Relaxed structures from a DFT study of the aqueous cleavage of the Si-C bond of Si(OH)3-CH2SiH3 (a cluster model of SiC or SiCO) by HF2⁻; 6 further explicit waters

They can include metastable forms and fragments. Learned potentials proposed many of the starting structures.

The reactants' complex (1 C, 2 F, 21 H, 9 O and 2 Si atoms, charge -1, singlet), relaxed in B3LYP-D4 in a continuum of water:
35
pbc="F F F"
O 1.057 0.67 0.157
Si 0.815 -0.236 -1.213
O 1.845 -1.499 -1.135
O -0.763 -0.707 -1.282
C 1.171 0.751 -2.735
Si 2.891 1.469 -2.917
F -1.267 1.296 3
F -0.028 -2.482 2.528
O 0.627 -0.15 2.644
O -2.575 1.349 -0.92
O 1.683 -3.368 0.771
O -0.696 2.602 0.725
O -1.9 -2.038 0.699
O -3.252 0.211 1.585
H 0.446 1.451 0.303
H 1.78 -2.177 -0.407
H -1.15 -1.255 -0.532
H 0.965 0.122 -3.619
H 0.451 1.589 -2.769
H 3.919 0.397 -2.968
H 2.998 2.263 -4.17
H 3.219 2.368 -1.779
H 0.333 -1.163 2.625
H -0.224 0.467 2.844
H 0.895 0.084 1.707
H -1.983 0.618 -1.217
H -3.09 1.619 -1.695
H 1.055 -3.063 1.481
H 2.534 -3.491 1.217
H -0.948 2.218 1.6
H -1.425 2.335 0.123
H -2.431 -1.294 1.076
H -1.23 -2.249 1.396
H -3.166 0.67 0.724
H -2.555 0.625 2.153

The products' complex (1 C, 2 F, 21 H, 9 O and 2 Si atoms, charge -1, singlet), relaxed in B3LYP-D4 in a continuum of water:
35
pbc="F F F"
O -0.009 1.488 -1.704
Si -1.136 1.921 -0.61
O -0.83 1.386 0.878
O -2.612 1.601 -1.202
C 0.764 1.584 4.182
Si 2.317 1.273 3.192
F -1.127 3.532 -0.468
F -0.532 -1.029 1.365
O 2.406 0.836 -0.905
O 1.697 -1.558 0.074
O 0.447 -2.658 -2.174
O -0.674 -0.557 -3.497
O -3.059 -0.891 -2.05
O -1.747 -2.531 -0.401
H 0.927 1.29 -1.39
H -0.711 0.389 1.074
H -2.826 0.676 -1.507
H 0.772 0.988 5.11
H 0.685 2.648 4.456
H 3.529 1.631 3.979
H 2.338 2.084 1.945
H 2.436 -0.157 2.805
H -0.129 1.308 3.601
H 2.204 -0.053 -0.494
H 2.698 1.396 -0.169
H 0.883 -1.367 0.612
H 1.351 -2.001 -0.732
H 0.105 -1.923 -2.749
H 0.759 -3.352 -2.773
H -1.592 -0.715 -3.19
H -0.384 0.202 -2.942
H -3.963 -1.195 -2.22
H -2.656 -1.536 -1.399
H -1.003 -2.745 -1.003
H -1.328 -1.965 0.304

An intermediate (1 C, 2 F, 21 H, 9 O and 2 Si atoms, charge -1, singlet), relaxed in B3LYP-D4 in a continuum of water:
35
pbc="F F F"
O -1.162 -1.14 1.832
Si -1.387 0.356 1.044
O 0.335 0.417 0.695
O -1.775 0.309 -0.621
C -1.334 1.998 1.957
Si -0.986 1.828 3.781
F -3.126 0.196 1.387
F 0.991 -0.748 -3.549
O 0.302 -2.948 0.273
O 2.716 -0.196 -2
O 1.627 1.954 -1.025
O 2.8 -1.991 -0.104
O -0.468 1.458 -2.821
O -0.845 -1.954 -2.016
H -1.995 -1.525 2.142
H 0.709 -0.419 0.385
H -2.732 0.291 -0.77
H -2.293 2.53 1.854
H -0.541 2.638 1.534
H -2.024 1.005 4.461
H 0.331 1.183 4.031
H -0.962 3.152 4.464
H 0.017 0.682 -3.182
H 1.901 -2.39 0.063
H -0.191 -2.398 0.924
H 1.944 -0.482 -2.722
H 2.746 -0.899 -1.268
H 2.377 0.672 -1.58
H 1.129 1.478 -0.298
H 3.38 -2.736 -0.323
H -0.157 -1.576 -2.615
H -0.961 1.091 -2.051
H 0.944 2.016 -1.731
H -0.097 -2.684 -0.595
H -1.21 -1.169 -1.553
